Relaxed point defects in NaAs2Nb4C3 (R-3m)

Each is one defect in a periodic cell, named by the atoms that it adds and removes. Nearby atoms may have rearranged, and its site needn't be the most stable one. Unless it was free, the lattice is the bulk crystal's, which may come from another functional.

One interstitial He atom (As14C21HeNa7Nb28), relaxed in r2SCAN with the lattice free:
71
Lattice="-8.1362 -2.8185 0 14.6452 -2.8185 0 24.4086 -4.6974 15.8561" pbc="T T T"
Na 1.529 -2.877 0.014
Na 4.981 -2.874 0.014
Na -4.883 -2.704 0.014
As 4.877 -4.7 2.323
As 8.127 -4.7 2.322
As 11.395 -4.7 2.323
As 14.645 -4.692 2.323
As 3.254 -1.879 2.348
As 6.511 -1.869 2.322
As 9.771 -1.886 2.322
Nb 11.391 -6.576 4.208
Nb 0.002 -3.758 4.197
Nb 3.255 -3.759 4.208
Nb 6.508 -3.756 4.197
Nb 9.762 -3.76 4.197
Nb 13.018 -3.758 4.2
Nb 16.271 -3.758 4.208
C 6.506 -5.634 5.345
C 9.763 -5.637 5.347
C 13.022 -5.636 5.345
C 16.272 -5.637 5.347
C 4.882 -2.818 5.347
C 8.136 -2.818 5.343
C 11.389 -2.822 5.345
Nb 4.884 -4.698 6.637
Nb 8.136 -4.695 6.635
Nb 11.39 -4.695 6.637
Nb 14.643 -4.699 6.637
Nb 17.9 -4.697 6.639
Nb 21.156 -4.698 6.635
Nb 24.407 -4.699 6.635
C 11.392 -6.576 7.917
C 14.645 -6.576 7.915
C 17.899 -6.577 7.917
C 21.154 -6.577 7.915
C 9.764 -3.758 7.915
C 13.018 -3.758 7.918
C 16.272 -3.757 7.917
Nb 9.762 -5.637 9.194
Nb 13.017 -5.634 9.199
Nb 16.274 -5.638 9.194
Nb 19.527 -5.635 9.194
Nb 22.781 -5.637 9.192
Nb 26.039 -5.637 9.199
Nb 14.644 -2.821 9.199
C 19.528 -7.521 10.49
C 22.779 -7.517 10.484
C 26.039 -7.513 10.49
C 14.641 -4.696 10.49
C 17.9 -4.697 10.482
C 21.154 -4.695 10.484
C 24.411 -4.699 10.484
Nb 14.645 -6.578 11.626
Nb 17.901 -6.573 11.626
Nb 21.156 -6.576 11.626
Nb 24.407 -6.576 11.626
Nb 30.92 -6.58 11.626
Nb 19.523 -3.759 11.626
Nb 27.663 -6.576 11.656
As 24.401 -8.456 13.507
As 27.661 -8.496 13.504
As 21.19 -8.437 13.504
As 16.276 -5.644 13.507
As 19.531 -5.63 13.507
As 22.781 -5.637 13.51
As 26.002 -5.615 13.504
He 27.663 -6.576 15.4
Na 22.761 -7.509 15.849
Na 32.545 -7.516 15.841
Na 35.816 -7.502 15.849
Na 24.413 -4.719 15.849
